Relaxed point defects in Pd4ZnAs (Pnma)

Each is one defect in a periodic cell, named by the atoms that it adds and removes. Nearby atoms may have rearranged, and its site needn't be the most stable one. Unless it was free, the lattice is the bulk crystal's, which may come from another functional.

One interstitial C atom (As16CPd64Zn16), relaxed in r2SCAN with the lattice free:
97
Lattice="0.0199 6.8875 15.7144 6.7581 13.7751 15.7232 0.0398 27.5502 31.4288" pbc="T T T"
Pd 0.972 4.184 5.385
Zn 1.578 9.455 10.841
Pd 0.3 7.756 12.362
Pd 2.457 9.627 13.22
Pd 4.301 11.19 14.855
As 1.771 11.252 14.941
Pd 0.173 7.802 16.739
As 5.145 12.912 16.712
Pd 0.128 11.345 16.844
Pd 2.554 12.912 16.836
Pd 0.128 14.48 16.844
Pd 4.318 14.681 18.206
Zn 1.851 11.01 18.688
Zn 1.851 14.814 18.688
Pd 6.498 16.332 19.052
Pd 0.029 12.912 19.243
Pd 3.058 12.912 20.127
Pd 3.201 16.404 20.205
Zn 5.176 14.576 20.578
Zn 5.267 17.921 20.658
Pd 0.992 14.753 21.099
Pd 0.91 18.08 21.077
Pd 3.544 14.694 22.478
Pd 3.552 18.146 22.461
As 1.796 12.912 22.556
Pd 5.991 19.8 22.598
Pd 5.903 16.333 22.688
As 1.711 16.423 22.727
As 1.632 19.8 22.711
As 5.12 18.143 24.418
Pd 0.943 14.616 24.477
Pd 0.853 18.079 24.55
Pd 0.853 21.52 24.55
Pd 3.256 16.445 24.685
Pd 3.21 19.8 24.688
Pd 5.894 19.8 26.07
Zn 1.56 19.8 26.6
Zn 1.598 23.257 26.555
Pd 3.623 18.151 26.943
Pd 3.623 21.448 26.943
Pd 0.179 18.041 27.95
Pd 0.179 21.558 27.95
Zn 4.972 23.119 28.424
Zn 4.993 19.8 28.455
Pd 2.477 23.085 28.935
Pd 2.503 19.8 28.967
Pd 6.63 23.389 30.329
Pd 4.216 24.911 30.313
As 1.649 24.902 30.379
Pd 4.321 21.522 30.57
As 1.791 21.46 30.656
As 4.954 26.687 31.947
Pd 2.485 26.687 32.217
As 5.119 23.311 32.346
Pd 2.586 23.289 32.357
Pd 0.193 24.91 32.453
Pd 4.317 25.08 33.948
Pd 4.317 28.294 33.948
Zn 1.8 24.913 34.383
Zn 1.8 28.461 34.383
Pd 6.517 30.155 34.766
C 4.835 26.687 35.06
Pd 3.071 26.687 35.922
Pd 3.221 30.083 35.919
Zn 5.286 28.566 36.372
Pd 0.929 28.407 36.792
Pd 3.571 28.341 38.175
Pd 3.564 31.793 38.192
As 1.731 30.063 38.441
Pd 5.923 30.154 38.402
Pd 5.864 33.575 38.386
As 5.14 28.343 40.132
Pd 0.962 31.87 40.192
As 5.047 31.804 40.255
Pd 3.276 30.042 40.399
Pd 3.287 33.575 40.36
Pd 5.845 33.575 41.743
Pd 5.875 30.031 41.752
Zn 1.653 33.575 42.255
Pd 3.666 31.784 42.676
Pd 3.666 35.366 42.676
Pd 0.34 31.843 43.791
Zn 4.961 33.575 44.087
Zn 4.992 37.143 44.138
Pd 2.507 33.575 44.619
Pd 6.689 33.575 45.911
Pd 4.236 35.351 46.027
Pd 6.65 36.873 46.044
As 1.669 35.36 46.094
Pd 2.606 36.973 48.072
As 5.139 36.951 48.06
Pd 4.358 38.693 49.635
Pd 6.591 40.462 50.459
Zn 5.216 38.798 52.007
As 5.067 42.233 55.97
Pd 5.895 44.006 57.467
Pd 6.67 47.35 61.77
